Relaxed structures: R-3m NaYS2(10-14) on Fd-3m Si(100)

4 cells of NaYS2(10-14) on 9 of Si(100), with [04-4-1] along [011]; the film is strained by +2.9% and +1.9% in the plane and −0.9% along its normal. The learned potential PET-MAD placed the film on the substrate, for up to three pairs of terminations. DFT then relaxed up to 6 Å on each side of the interface, with the rest of the substrate held and the rest of the film rigid, and the same atoms of each slab alone.

The interface (18 H, 28 Na, 56 S, 153 Si and 28 Y atoms), relaxed in r2SCAN+rVV10:
283
Lattice="11.5209 0 0 0 11.5209 0 0 0 56" pbc="T T F"
H 1.923 1.66 6.84
H 5.763 1.66 6.84
H 9.603 1.66 6.84
H 1.923 5.5 6.84
H 5.763 5.5 6.84
H 9.603 5.5 6.84
H 1.923 9.34 6.84
H 5.763 9.34 6.84
H 9.603 9.34 6.84
H 1.915 3.691 7.99
H 5.755 3.691 7.99
H 9.595 3.691 7.99
H 1.915 7.531 7.99
H 5.755 7.531 7.99
H 9.595 7.531 7.99
H 1.915 11.371 7.99
H 5.755 11.371 7.99
H 9.595 11.371 7.99
Si 1.92 2.223 8.214
Si 5.76 2.223 8.214
Si 9.6 2.223 8.214
Si 1.92 6.063 8.214
Si 5.76 6.063 8.214
Si 9.6 6.063 8.214
Si 1.92 9.904 8.214
Si 5.76 9.904 8.214
Si 9.6 9.904 8.214
Si 3.839 1.896 9.505
Si 7.679 1.896 9.505
Si 11.52 1.896 9.505
Si 3.839 5.736 9.505
Si 7.679 5.736 9.505
Si 11.52 5.736 9.505
Si 3.839 9.576 9.505
Si 7.679 9.576 9.505
Si 11.52 9.576 9.505
Si 0 3.818 10.861
Si 3.841 3.818 10.861
Si 7.681 3.818 10.861
Si 0 7.658 10.861
Si 3.841 7.658 10.861
Si 7.681 7.658 10.861
Si 0 11.498 10.861
Si 3.841 11.498 10.861
Si 7.681 11.498 10.861
Si 1.92 0.002 12.217
Si 5.76 0.002 12.217
Si 9.6 0.002 12.217
Si 1.92 3.842 12.217
Si 5.76 3.842 12.217
Si 9.6 3.842 12.217
Si 1.92 7.683 12.217
Si 5.76 7.683 12.217
Si 9.6 7.683 12.217
Si 1.92 1.92 13.572
Si 5.76 1.92 13.572
Si 9.601 1.92 13.572
Si 1.92 5.76 13.572
Si 5.76 5.76 13.572
Si 9.601 5.76 13.572
Si 1.92 9.601 13.572
Si 5.76 9.601 13.572
Si 9.601 9.601 13.572
Si 0 1.92 14.93
Si 3.84 1.92 14.93
Si 7.681 1.92 14.93
Si 0 5.76 14.93
Si 3.84 5.76 14.93
Si 7.681 5.76 14.93
Si 0 9.601 14.93
Si 3.84 9.601 14.93
Si 7.681 9.601 14.93
Si 0 0 16.288
Si 3.84 0 16.288
Si 7.681 0 16.288
Si 0 3.84 16.288
Si 3.84 3.84 16.288
Si 7.681 3.84 16.288
Si 0 7.681 16.288
Si 3.84 7.681 16.288
Si 7.681 7.681 16.288
Si 1.92 0 17.645
Si 5.76 0 17.645
Si 9.601 0 17.645
Si 1.92 3.84 17.645
Si 5.76 3.84 17.645
Si 9.601 3.84 17.645
Si 1.92 7.681 17.645
Si 5.76 7.681 17.645
Si 9.601 7.681 17.645
Si 1.92 1.92 19.003
Si 5.76 1.92 19.003
Si 9.601 1.92 19.003
Si 1.92 5.76 19.003
Si 5.76 5.76 19.003
Si 9.601 5.76 19.003
Si 1.92 9.601 19.003
Si 5.76 9.601 19.003
Si 9.601 9.601 19.003
Si 0 1.92 20.361
Si 3.84 1.92 20.361
Si 7.681 1.92 20.361
Si 0 5.76 20.361
Si 3.84 5.76 20.361
Si 7.681 5.76 20.361
Si 0 9.601 20.361
Si 3.84 9.601 20.361
Si 7.681 9.601 20.361
Si 0 0 21.719
Si 3.84 0 21.719
Si 7.681 0 21.719
Si 0 3.84 21.719
Si 3.84 3.84 21.719
Si 7.681 3.84 21.719
Si 0 7.681 21.719
Si 3.84 7.681 21.719
Si 7.681 7.681 21.719
Si 1.92 0 23.076
Si 5.76 0 23.076
Si 9.601 0 23.076
Si 1.92 3.84 23.076
Si 5.76 3.84 23.076
Si 9.601 3.84 23.076
Si 1.92 7.681 23.076
Si 5.76 7.681 23.076
Si 9.601 7.681 23.076
Si 1.92 1.92 24.434
Si 5.76 1.92 24.434
Si 9.601 1.92 24.434
Si 1.92 5.76 24.434
Si 5.76 5.76 24.434
Si 9.601 5.76 24.434
Si 1.92 9.601 24.434
Si 5.76 9.601 24.434
Si 9.601 9.601 24.434
Si 11.516 1.957 25.737
Si 11.516 5.806 25.723
Si 3.843 1.857 25.755
Si 7.68 1.913 25.821
Si 3.844 5.767 25.829
Si 0.002 9.567 25.762
Si 3.853 9.607 25.799
Si 7.678 5.82 25.866
Si 7.681 9.561 25.872
Si 0.015 0.011 26.997
Si 0.018 3.908 27.023
Si 3.805 3.744 27.084
Si 11.485 7.656 27.142
Si 3.789 0.001 27.186
Si 7.684 3.865 27.168
Si 3.851 7.721 27.198
Si 7.723 11.505 27.198
Si 7.654 7.683 27.434
Si 1.886 3.817 28.42
Si 9.699 3.916 28.423
Si 1.884 7.713 28.437
Si 5.759 0.029 28.502
Si 9.731 0.024 28.458
Si 5.716 3.822 28.495
Si 1.811 11.481 28.481
Si 9.726 7.686 28.745
Si 5.608 7.706 28.835
Si 10.215 1.981 29.62
Si 2.309 5.752 29.641
Si 1.142 1.918 29.659
Si 5.135 1.924 29.671
Si 4.7 5.576 29.782
Si 9.048 5.677 29.812
Si 1.438 9.579 29.78
Si 10.575 9.752 29.771
Si 6.111 9.78 30.016
S 1.715 1.918 31.868
S 4.83 4.886 31.961
S 10.363 10.406 31.984
S 4.873 10.288 32.15
Na 7.693 4.707 32.288
Y 1.885 4.762 32.267
Na 10.488 7.481 32.32
S 7.7 1.597 32.434
Na 4.7 1.749 32.433
Y 10.458 1.785 32.368
S 10.678 4.566 32.383
Y 4.895 7.57 32.396
Y 7.687 10.304 32.365
Na 1.948 10.399 32.407
S 2.118 7.456 32.536
S 7.549 7.652 32.493
S 1.897 4.663 35.032
Y 7.709 1.724 35.108
S 10.499 1.802 35.079
Na 4.877 4.641 35.14
Y 10.609 4.61 35.121
Y 1.981 7.45 35.139
S 4.759 7.614 35.087
Na 10.594 10.306 35.131
Y 4.851 10.369 35.141
S 7.584 10.483 35.097
S 4.898 1.617 35.175
Na 1.928 1.734 35.166
S 7.834 4.488 35.188
S 10.726 7.368 35.196
Na 7.731 7.486 35.18
S 2.081 10.29 35.186
Y 4.878 1.685 37.919
Na 10.638 1.686 37.919
S 7.653 1.797 37.867
Na 1.997 4.566 37.919
Y 7.758 4.565 37.919
S 10.533 4.678 37.867
Na 4.877 7.447 37.919
Y 10.639 7.445 37.919
S 1.892 7.558 37.867
Y 1.998 10.325 37.919
Na 7.758 10.327 37.919
S 4.773 10.438 37.867
S 2.1 1.577 37.973
S 4.981 4.457 37.973
S 7.861 7.337 37.973
S 10.741 10.217 37.973
Y 2.025 1.658 40.707
Na 7.784 1.66 40.707
S 4.799 1.771 40.654
Y 4.905 4.538 40.707
Na 10.665 4.54 40.707
S 7.68 4.651 40.654
Na 2.024 7.42 40.707
Y 7.785 7.418 40.707
S 10.56 7.531 40.654
Na 4.904 10.3 40.707
Y 10.665 10.299 40.707
S 1.919 10.411 40.654
S 10.768 1.55 40.76
S 2.127 4.43 40.76
S 5.007 7.31 40.76
S 7.888 10.191 40.76
S 1.946 1.744 43.442
S 4.826 4.624 43.442
S 7.706 7.504 43.442
S 10.586 10.384 43.442
S 7.914 1.523 43.547
Na 4.931 1.633 43.494
Y 10.692 1.631 43.494
S 10.795 4.404 43.547
Y 2.051 4.511 43.494
Na 7.811 4.513 43.494
S 2.154 7.284 43.547
Y 4.931 7.392 43.494
Na 10.691 7.393 43.494
S 5.034 10.164 43.547
Na 2.051 10.274 43.494
Y 7.812 10.272 43.494
S 10.623 1.7 46.227
S 1.982 4.58 46.227
S 4.863 7.46 46.227
S 7.743 10.341 46.227
S 5.072 1.49 46.285
Na 2.072 1.608 46.307
Y 7.866 1.576 46.303
S 7.953 4.37 46.285
Na 4.952 4.489 46.307
Y 10.746 4.456 46.303
Y 2.106 7.337 46.303
S 10.833 7.25 46.285
Na 7.832 7.369 46.307
S 2.192 10.13 46.285
Y 4.986 10.217 46.303
Na 10.713 10.249 46.307
Y 4.923 1.639 48.907
Y 7.803 4.519 48.907
Y 10.683 7.4 48.907
Y 2.043 10.28 48.907
S 7.719 1.724 49.016
S 10.599 4.605 49.016
S 1.958 7.485 49.016
S 4.838 10.365 49.016
Na 10.791 1.535 49.077
Na 2.15 4.415 49.077
Na 5.03 7.296 49.077
Na 7.911 10.176 49.077
S 2.243 1.44 49.166
S 5.123 4.32 49.166
S 8.004 7.2 49.166
S 10.884 10.08 49.166

The strained slab of R-3m NaYS2(10-14) alone (28 Na, 56 S and 28 Y atoms), relaxed in r2SCAN+rVV10:
112
Lattice="11.5209 0 0 0 11.5209 0 0 0 30.24" pbc="T T F"
S 1.814 1.89 6.658
S 4.697 4.769 6.659
S 7.578 7.648 6.662
S 10.457 10.528 6.659
S 7.861 1.604 6.813
Na 4.782 1.809 6.752
S 10.742 4.489 6.812
Na 7.659 4.691 6.752
S 2.102 7.362 6.814
Na 10.534 7.55 6.75
S 4.982 10.245 6.812
Na 1.899 10.453 6.754
Y 10.652 1.69 6.924
Y 2.013 4.57 6.923
Y 4.893 7.45 6.923
Y 7.773 10.331 6.923
Na 1.984 1.721 9.522
Y 7.713 1.75 9.528
S 10.505 1.84 9.545
Na 4.865 4.602 9.522
Y 10.595 4.632 9.528
S 1.865 4.721 9.547
Y 1.953 7.511 9.528
Na 7.745 7.484 9.523
S 4.745 7.6 9.548
Y 4.833 10.391 9.528
Na 10.626 10.363 9.519
S 7.625 10.482 9.547
S 4.957 1.63 9.604
S 7.837 4.51 9.602
S 10.717 7.39 9.604
S 2.077 10.271 9.603
Y 4.888 1.695 12.336
Na 10.648 1.696 12.336
S 7.663 1.807 12.283
Na 2.007 4.577 12.336
Y 7.769 4.575 12.336
S 10.543 4.688 12.283
Na 4.888 7.457 12.336
Y 10.649 7.455 12.336
S 1.903 7.568 12.283
Y 2.008 10.335 12.336
Na 7.768 10.337 12.336
S 4.783 10.448 12.283
S 2.111 1.587 12.389
S 4.991 4.467 12.389
S 7.871 7.347 12.389
S 10.751 10.227 12.389
Y 2.035 1.668 15.123
Na 7.795 1.67 15.123
S 4.81 1.781 15.071
Y 4.915 4.548 15.123
Na 10.675 4.55 15.123
S 7.69 4.661 15.071
Na 2.034 7.43 15.123
Y 7.795 7.428 15.123
S 10.57 7.541 15.071
Na 4.914 10.31 15.123
Y 10.675 10.309 15.123
S 1.929 10.421 15.071
S 10.778 1.56 15.176
S 2.138 4.44 15.176
S 5.018 7.32 15.176
S 7.898 10.201 15.176
Na 4.941 1.643 17.91
Y 10.702 1.641 17.91
S 1.956 1.754 17.858
Y 2.062 4.521 17.91
Na 7.821 4.523 17.91
S 4.836 4.634 17.858
Y 4.942 7.402 17.91
Na 10.701 7.403 17.91
S 7.717 7.514 17.858
Na 2.061 10.284 17.91
Y 7.822 10.282 17.91
S 10.597 10.395 17.858
S 7.925 1.533 17.964
S 10.805 4.414 17.964
S 2.164 7.294 17.964
S 5.044 10.174 17.964
S 10.633 1.71 20.643
S 1.993 4.59 20.643
S 4.873 7.47 20.643
S 7.753 10.351 20.643
S 5.083 1.5 20.701
Na 2.082 1.618 20.724
Y 7.877 1.586 20.719
S 7.963 4.38 20.701
Na 4.962 4.498 20.724
Y 10.757 4.466 20.719
Y 2.116 7.347 20.719
S 10.843 7.26 20.701
Na 7.843 7.379 20.724
S 2.202 10.14 20.701
Y 4.996 10.227 20.719
Na 10.723 10.259 20.724
Y 4.933 1.649 23.323
Y 7.813 4.529 23.323
Y 10.694 7.41 23.323
Y 2.053 10.29 23.323
S 7.729 1.734 23.433
S 10.609 4.615 23.433
S 1.968 7.495 23.433
S 4.849 10.375 23.433
Na 10.801 1.545 23.493
Na 2.161 4.425 23.493
Na 5.041 7.306 23.493
Na 7.921 10.186 23.493
S 2.253 1.45 23.582
S 5.134 4.33 23.582
S 8.014 7.21 23.582
S 10.894 10.09 23.582
